Relaxed structures: In0.125Ga0.875As/In0.625Al0.375P on GaAs(001)

Each layer is strained to the substrate's lattice, and an alloy is one quasirandom cell.

A superlattice of the two layers (Al7As24Ga20In21P24), relaxed in r2SCAN:
96
Lattice="7.9917 0 0 0 7.9917 0 0 0 34.6516" pbc="T T T"
In 0.034 7.977 0.738
Ga 0.036 4.019 0.783
Ga 3.963 4.017 0.811
Ga 3.956 7.976 0.803
As 6.002 4.093 2.143
As 5.914 7.896 2.207
As 2.07 0.004 2.329
As 1.993 4 2.263
Ga 2.009 2.015 3.701
In 5.987 2.015 3.666
Ga 2.006 5.984 3.698
Ga 5.982 5.98 3.673
As 4 5.982 5.108
As 7.984 5.994 5.092
As 0.084 1.998 5.173
As 3.916 2.005 5.188
Ga 0.013 4.012 6.536
Ga 3.986 4.011 6.535
Ga 0.012 7.975 6.537
Ga 3.985 7.974 6.538
As 2.01 4.01 7.939
As 5.984 3.996 7.921
As 5.995 7.991 7.937
As 1.998 7.979 7.955
Ga 2.011 2.009 9.339
Ga 5.982 2.008 9.34
Ga 2.009 5.985 9.341
Ga 5.98 5.983 9.339
As 0.002 2.073 10.714
As 0.009 5.92 10.696
As 3.996 1.992 10.776
As 3.983 5.996 10.757
Ga 0.02 4.009 12.175
Ga 3.985 4.007 12.168
In 0.021 7.981 12.239
Ga 3.982 7.976 12.186
As 5.993 4.073 13.537
As 2.009 3.995 13.611
As 2.121 0.004 13.742
As 5.877 7.9 13.669
Ga 2.049 2.037 15.089
In 5.956 2.032 15.114
Ga 5.95 5.946 15.083
Ga 2.04 5.957 15.079
As 0.002 5.987 16.413
As 0.112 1.993 16.52
As 3.99 5.872 16.546
As 3.893 2.107 16.652
In 0.031 4.021 18.096
Al 3.966 4.017 18.119
In 0.034 7.957 18.097
In 3.968 7.959 18.094
P 2.105 4.025 19.547
P 5.891 4 19.461
P 5.997 7.986 19.574
P 2.001 7.969 19.658
In 5.96 2.032 21.037
In 5.959 5.958 21.048
In 2.037 2.033 21.104
In 2.037 5.962 21.156
P 7.964 2.111 22.549
P 7.954 5.883 22.57
P 4.031 1.998 22.664
P 4.042 5.994 22.685
Al 4.041 0.005 23.961
In 7.935 0.006 23.954
Al 4.038 3.991 23.955
Al 7.945 3.992 23.95
P 1.996 3.995 25.149
P 2.101 0.001 25.26
P 5.99 3.993 25.343
P 5.877 0.002 25.454
In 2.034 2.034 26.72
Al 5.962 2.029 26.717
In 2.034 5.958 26.719
Al 5.962 5.963 26.718
P 7.889 1.997 28.058
P 7.89 5.996 28.063
P 4.106 2.106 28.17
P 4.104 5.887 28.175
In 4.041 0.004 29.586
In 7.946 0.004 29.59
Al 4.038 3.993 29.576
In 7.943 3.993 29.586
P 2.108 3.982 30.919
P 5.872 3.995 31.033
P 1.999 0.016 31.052
P 5.992 0.004 31.164
In 2.041 2.045 32.543
In 2.039 5.951 32.491
In 5.95 2.044 32.619
In 5.947 5.952 32.612
P 0.022 2.124 34.048
P 0.041 5.873 34.004
P 3.944 5.992 34.141
P 3.971 2.005 34.184
